Relaxed surfaces of GeAs2HgSn (Imma)

Miller indices refer to the conventional cell with roughly a = 4.2 Å, b = 4.2 Å, c = 30.3 Å. A slab's termination, or an adsorbate's site, needn't be the most stable one. Unless it was free, the lattice is the bulk crystal's, which may come from another functional.

A (001) slab (8 As, 4 Ge, 4 Hg and 4 Sn atoms), relaxed in r2SCAN+rVV10 with the first 8 atoms held:
20
Lattice="5.9599 0 0 -0.133 5.9585 0 0 0 29.6224" pbc="T T F"
As 2.185 2.234 12.751
As 5.099 5.214 12.751
Hg 0.728 0.745 14.341
Hg 3.642 3.724 14.341
As 5.165 2.234 15.918
As 2.119 5.214 15.918
Sn 3.708 0.745 17.506
Sn 0.662 3.724 17.506
Hg 2.185 2.234 8.189
As 0.461 0.473 8.624
As 3.909 3.996 8.624
Ge 5.165 2.234 10.041
Ge 2.119 5.214 10.038
Ge 3.693 0.757 11.42
Ge 0.677 3.712 11.42
Sn 2.185 2.234 19.315
Sn 5.099 5.214 19.315
As 0.466 1.001 20.965
As 3.904 3.468 20.965
Hg 2.119 5.214 21.262

A (001) slab (4 As, 2 Ge, 2 Hg and 2 Sn atoms), relaxed in r2SCAN+rVV10:
10
Lattice="4.2611 0 0 0 4.167 0 0 0 27.8115" pbc="T T F"
Sn 0 3.125 7.059
As 0 1.042 8.718
Hg 2.131 1.042 10.228
As 2.131 3.125 11.863
Ge 0 3.125 13.215
Ge 0 1.042 14.597
As 2.131 1.042 15.948
Hg 2.131 3.125 17.584
As 0 3.125 19.093
Sn 0 1.042 20.752

A (107) slab (16 As, 8 Ge, 8 Hg and 8 Sn atoms), relaxed in r2SCAN+rVV10 with the first 14 atoms held:
40
Lattice="4.167 0 0 -2.0835 21.3965 0 0 0 26.2487" pbc="T T F"
Hg -1.042 13.583 11.051
Sn 1.042 20.121 11.464
Sn 1.042 17.338 11.729
Hg 1.042 2.48 12.143
Ge 3.125 6.054 12.645
As -1.042 21.26 12.571
As 1.042 9.473 12.998
As 3.125 3.62 13.251
Ge 1.042 7.039 13.603
As -1.042 13.229 13.678
Hg 3.125 10.613 14.106
Sn 1.042 17.151 14.519
Sn 1.042 14.368 14.785
Hg -1.042 20.906 15.198
As -1.042 19.829 7.244
As 3.125 9.847 7.384
Ge 1.042 11.455 7.523
Sn 3.125 2.232 7.84
Sn 1.042 20.841 8.627
Hg -1.042 17.812 8.657
As 1.042 2.643 9.477
Hg 1.042 5.17 9.644
Ge 3.125 9.064 9.652
As 1.042 12.276 9.987
As 3.125 6.623 10.215
As -1.042 16.175 10.592
Ge 1.042 9.962 10.658
Ge 3.125 3.131 15.591
As -1.042 18.314 15.657
As 1.042 6.469 16.034
As 3.125 0.816 16.262
Ge 1.042 4.029 16.596
Hg 3.125 7.923 16.605
As 3.125 10.449 16.772
Sn 1.042 13.648 17.621
Hg -1.042 16.677 17.592
Sn 1.042 10.861 18.408
Ge 3.125 1.637 18.725
As 1.042 3.246 18.865
As -1.042 14.66 19.005

A (103) slab (12 As, 6 Ge, 6 Hg and 6 Sn atoms), relaxed in r2SCAN+rVV10 with the first 10 atoms held:
30
Lattice="4.167 0 0 -2.0835 16.6205 0 0 0 25.5516" pbc="T T F"
Ge 1.042 15.616 11.073
Hg 1.042 10.839 11.391
As -1.042 12.307 12.003
Sn 3.125 7.098 12.141
As 1.042 3.141 12.8
As 1.042 8.564 12.751
Sn 3.125 4.607 13.411
As 1.042 16.018 13.549
Hg 1.042 0.866 14.16
Ge -1.042 12.709 14.478
Sn -1.042 8.763 7.608
Ge 1.042 15.943 7.629
Hg 1.042 12.383 8.18
As -1.042 14.274 8.222
As 1.042 4.85 8.71
As 1.042 9.924 8.879
Sn 3.125 6.335 9.335
As 3.125 0.883 9.614
Hg 1.042 2.608 10.089
Ge -1.042 14.35 10.678
Ge 1.042 13.975 14.874
Hg 1.042 9.097 15.462
As -1.042 10.822 15.938
Sn 3.125 5.369 16.217
As 1.042 1.78 16.673
As 1.042 6.854 16.841
As 1.042 14.052 17.33
Hg -1.042 15.943 17.372
Sn 3.125 2.941 17.944
Ge -1.042 12.382 17.923

A (013) slab (12 As, 6 Ge, 6 Hg and 6 Sn atoms), relaxed in r2SCAN+rVV10:
30
Lattice="4.2611 0 0 2.1305 16.5668 0 0 0 25.174" pbc="T T F"
Sn 4.261 11.156 7.296
Ge 4.261 2.116 7.698
As 2.131 13.045 7.86
Hg 4.261 14.969 7.922
As 2.131 0.916 8.558
As 2.131 5.291 8.75
Ge 4.261 4.06 9.426
As 4.261 9.408 9.414
Hg 2.131 7.719 9.807
Sn 2.131 12.982 10.484
Hg 2.131 0.393 11.144
Sn 4.261 11.278 11.197
As 2.131 15.381 11.482
Ge 4.261 3.658 11.928
As 2.131 6.958 12.506
As 2.131 2.475 12.668
Ge 4.261 5.775 13.245
As 4.261 10.619 13.692
Hg 2.131 9.04 14.03
Sn 2.131 14.722 13.977
Sn 4.261 13.018 14.69
Hg 2.131 1.714 15.367
Ge 4.261 5.374 15.748
As 4.261 0.025 15.76
As 2.131 4.142 16.424
As 2.131 8.517 16.616
Hg 2.131 11.031 17.252
As 4.261 12.955 17.314
Ge 4.261 7.317 17.476
Sn 2.131 14.844 17.878
